Relaxed structures from a DFT study of HfF4 adsorbed on bare Co(0001)

They can include metastable forms and reference structures, such as a clean host or a free molecule. Learned potentials proposed many of the starting structures, and made any amorphous part.

A slab (64 Co, 4 F and 1 Hf atoms, net moment 115.5 μB), relaxed in r2SCAN+rVV10 with the first 32 atoms held:
69
Lattice="9.8533 0 0 -4.9267 8.5332 0 0 0 27" pbc="T T F"
Co 0 1.422 5
Co 2.463 1.422 5
Co 4.927 1.422 5
Co 7.39 1.422 5
Co -1.232 3.555 5
Co 1.232 3.555 5
Co 3.695 3.555 5
Co 6.158 3.555 5
Co -2.463 5.689 5
Co 0 5.689 5
Co 2.463 5.689 5
Co 4.927 5.689 5
Co -3.695 7.822 5
Co -1.232 7.822 5
Co 1.232 7.822 5
Co 3.695 7.822 5
Co 1.232 0.711 7.001
Co 3.695 0.711 7.001
Co 6.158 0.711 7.001
Co 8.622 0.711 7.001
Co 0 2.844 7.001
Co 2.463 2.844 7.001
Co 4.927 2.844 7.001
Co 7.39 2.844 7.001
Co -1.232 4.978 7.001
Co 1.232 4.978 7.001
Co 3.695 4.978 7.001
Co 6.158 4.978 7.001
Co -2.463 7.111 7.001
Co 0 7.111 7.001
Co 2.463 7.111 7.001
Co 4.927 7.111 7.001
Co -1.289 3.581 9.032
Co 1.192 3.604 9.044
Co 3.671 3.58 9.031
Co -0.021 1.426 9.061
Co 2.406 1.427 9.065
Co 4.885 1.447 9.056
Co 7.352 1.446 9.057
Co 6.118 3.578 9.071
Co -2.503 5.717 9.053
Co -0.021 5.698 9.096
Co 2.405 5.7 9.097
Co 4.886 5.717 9.051
Co -1.267 7.839 9.053
Co 1.192 7.847 9.054
Co 3.651 7.839 9.052
Co -3.735 7.864 9.107
Co -0.046 2.866 10.916
Co 2.443 2.868 10.917
Co 3.669 0.74 10.974
Co 6.126 0.733 10.981
Co 8.584 0.742 10.974
Co 4.88 2.864 10.993
Co 7.371 2.864 10.994
Co -1.275 4.985 10.978
Co 3.67 4.986 10.977
Co 6.125 4.994 10.984
Co -2.491 7.124 10.984
Co -0.038 7.135 10.978
Co 2.434 7.136 10.979
Co 4.886 7.122 10.985
Co 1.198 0.765 11.164
Co 1.198 4.962 11.172
F 1.198 0.868 13.252
F 1.171 4.84 13.256
Hf 1.173 2.852 13.575
F -0.384 2.843 14.633
F 2.737 2.863 14.622

A slab (64 Co, 4 F and 1 Hf atoms, net moment 115.7 μB), relaxed in r2SCAN+rVV10 with the first 32 atoms held:
69
Lattice="9.8533 0 0 -4.9267 8.5332 0 0 0 27" pbc="T T F"
Co 0 1.422 5
Co 2.463 1.422 5
Co 4.927 1.422 5
Co 7.39 1.422 5
Co -1.232 3.555 5
Co 1.232 3.555 5
Co 3.695 3.555 5
Co 6.158 3.555 5
Co -2.463 5.689 5
Co 0 5.689 5
Co 2.463 5.689 5
Co 4.927 5.689 5
Co -3.695 7.822 5
Co -1.232 7.822 5
Co 1.232 7.822 5
Co 3.695 7.822 5
Co 1.232 0.711 7.001
Co 3.695 0.711 7.001
Co 6.158 0.711 7.001
Co 8.622 0.711 7.001
Co 0 2.844 7.001
Co 2.463 2.844 7.001
Co 4.927 2.844 7.001
Co 7.39 2.844 7.001
Co -1.232 4.978 7.001
Co 1.232 4.978 7.001
Co 3.695 4.978 7.001
Co 6.158 4.978 7.001
Co -2.463 7.111 7.001
Co 0 7.111 7.001
Co 2.463 7.111 7.001
Co 4.927 7.111 7.001
Co 6.118 3.579 9.049
Co -0.039 1.445 9.052
Co 2.421 1.444 9.051
Co 4.885 1.446 9.057
Co 7.352 1.445 9.057
Co -1.272 3.577 9.056
Co 1.191 3.577 9.055
Co 3.654 3.577 9.056
Co -2.505 5.722 9.077
Co -0.041 5.708 9.054
Co 2.422 5.708 9.054
Co 4.886 5.722 9.077
Co -3.734 7.827 9.085
Co -1.281 7.843 9.083
Co 1.192 7.843 9.053
Co 3.663 7.843 9.081
Co 1.199 0.735 10.98
Co 6.124 0.74 10.979
Co 3.663 0.754 10.977
Co 8.586 0.755 10.976
Co -0.028 2.857 10.983
Co 2.424 2.856 10.982
Co 4.898 2.871 10.983
Co 7.352 2.871 10.983
Co -1.259 4.975 10.972
Co 1.198 4.988 10.975
Co 3.655 4.975 10.973
Co 6.124 4.984 10.978
Co -0.021 7.127 10.973
Co 2.417 7.127 10.974
Co -2.472 7.125 11.084
Co 4.868 7.126 11.082
F -1.825 7.159 13.179
F 4.21 7.166 13.175
Hf -3.735 7.026 13.689
F 6.114 5.37 14.585
F -3.734 8.474 14.894

A slab (64 Co, 4 F and 1 Hf atoms, net moment 103.7 μB), relaxed in rev-vdW-DF2 with the first 32 atoms held:
69
Lattice="9.8918 0 0 -4.9459 8.5665 0 0 0 27.1053" pbc="T T F"
Co 0 1.428 5.019
Co 2.473 1.428 5.019
Co 4.946 1.428 5.019
Co 7.419 1.428 5.019
Co -1.237 3.569 5.019
Co 1.237 3.569 5.019
Co 3.709 3.569 5.019
Co 6.182 3.569 5.019
Co -2.473 5.711 5.019
Co 0 5.711 5.019
Co 2.473 5.711 5.019
Co 4.946 5.711 5.019
Co -3.709 7.853 5.019
Co -1.237 7.853 5.019
Co 1.237 7.853 5.019
Co 3.709 7.853 5.019
Co 1.237 0.714 7.028
Co 3.709 0.714 7.028
Co 6.182 0.714 7.028
Co 8.656 0.714 7.028
Co 0 2.855 7.028
Co 2.473 2.855 7.028
Co 4.946 2.855 7.028
Co 7.419 2.855 7.028
Co -1.237 4.997 7.028
Co 1.237 4.997 7.028
Co 3.709 4.997 7.028
Co 6.182 4.997 7.028
Co -2.473 7.139 7.028
Co 0 7.139 7.028
Co 2.473 7.139 7.028
Co 4.946 7.139 7.028
Co -1.237 3.564 9.047
Co 3.731 3.565 9.047
Co 0.024 1.407 9.072
Co 2.471 1.406 9.071
Co 4.957 1.422 9.067
Co 7.431 1.423 9.067
Co 1.247 3.581 9.06
Co 6.193 3.561 9.072
Co -2.462 5.709 9.066
Co 0.023 5.698 9.089
Co 2.472 5.697 9.088
Co 4.958 5.709 9.066
Co -1.223 7.841 9.066
Co 1.247 7.846 9.068
Co 3.718 7.842 9.065
Co -3.698 7.86 9.093
Co 3.727 0.717 11.004
Co 6.191 0.713 11.01
Co 8.653 0.717 11.005
Co 4.946 2.85 11.017
Co 7.435 2.85 11.017
Co -0.006 2.853 10.955
Co 2.495 2.852 10.953
Co -1.241 4.981 11.005
Co 3.731 4.981 11.005
Co 6.19 4.99 11.011
Co -2.457 7.124 11.009
Co 0.004 7.141 11.006
Co 2.484 7.14 11.004
Co 4.948 7.126 11.006
Co 1.244 0.729 11.124
Co 1.245 4.974 11.127
F 1.245 0.851 13.248
F 1.256 4.819 13.252
Hf 1.258 2.834 13.618
F -0.303 2.837 14.693
F 2.832 2.828 14.673

A slab (64 Co, 4 F and 1 Hf atoms, net moment 105.7 μB), relaxed in vdW-DF2 with the first 32 atoms held:
69
Lattice="10.2031 0 0 -5.1016 8.8362 0 0 0 27.9585" pbc="T T F"
Co 0 1.472 5.178
Co 2.55 1.472 5.178
Co 5.102 1.472 5.178
Co 7.652 1.472 5.178
Co -1.276 3.681 5.178
Co 1.276 3.681 5.178
Co 3.826 3.681 5.178
Co 6.377 3.681 5.178
Co -2.55 5.891 5.178
Co 0 5.891 5.178
Co 2.55 5.891 5.178
Co 5.102 5.891 5.178
Co -3.826 8.1 5.178
Co -1.276 8.1 5.178
Co 1.276 8.1 5.178
Co 3.826 8.1 5.178
Co 1.276 0.736 7.249
Co 3.826 0.736 7.249
Co 6.377 0.736 7.249
Co 8.928 0.736 7.249
Co 0 2.945 7.249
Co 2.55 2.945 7.249
Co 5.102 2.945 7.249
Co 7.652 2.945 7.249
Co -1.276 5.155 7.249
Co 1.276 5.155 7.249
Co 3.826 5.155 7.249
Co 6.377 5.155 7.249
Co -2.55 7.363 7.249
Co 0 7.363 7.249
Co 2.55 7.363 7.249
Co 5.102 7.363 7.249
Co -1.272 3.676 9.337
Co 3.848 3.676 9.336
Co 0.026 1.452 9.365
Co 2.549 1.452 9.364
Co 5.114 1.467 9.354
Co 7.666 1.467 9.354
Co 1.288 3.693 9.357
Co 6.389 3.673 9.361
Co -2.54 5.887 9.352
Co 0.026 5.877 9.379
Co 2.55 5.876 9.378
Co 5.116 5.888 9.351
Co -3.814 8.107 9.383
Co -1.262 8.088 9.352
Co 1.288 8.094 9.356
Co 3.837 8.088 9.351
Co 3.849 0.737 11.345
Co 8.924 0.738 11.346
Co -0.002 2.94 11.317
Co 2.573 2.939 11.315
Co -1.282 5.138 11.346
Co 3.852 5.138 11.345
Co 0.005 7.367 11.35
Co 2.565 7.366 11.348
Co 6.387 0.736 11.355
Co 5.102 2.94 11.36
Co 7.672 2.94 11.36
Co 6.386 5.146 11.356
Co -2.533 7.347 11.352
Co 5.104 7.349 11.35
Co 1.284 0.746 11.463
Co 1.285 5.136 11.465
F 1.281 0.951 13.696
F 1.29 4.932 13.699
Hf 1.286 2.942 14.112
F -0.309 2.944 15.191
F 2.89 2.937 15.178

The free adsorbate (4 F and 1 Hf atoms), relaxed in rev-vdW-DF2:
5
pbc="F F F"
Hf 0 0 0
F -1.822 -0.478 0.229
F 0.679 0.7 1.628
F 0.144 1.313 -1.363
F 0.999 -1.536 -0.494

The free adsorbate (4 F and 1 Hf atoms), relaxed in vdW-DF2:
5
pbc="F F F"
Hf 0 0 0
F -1.85 -0.485 0.232
F 0.69 0.711 1.653
F 0.146 1.334 -1.384
F 1.014 -1.56 -0.501
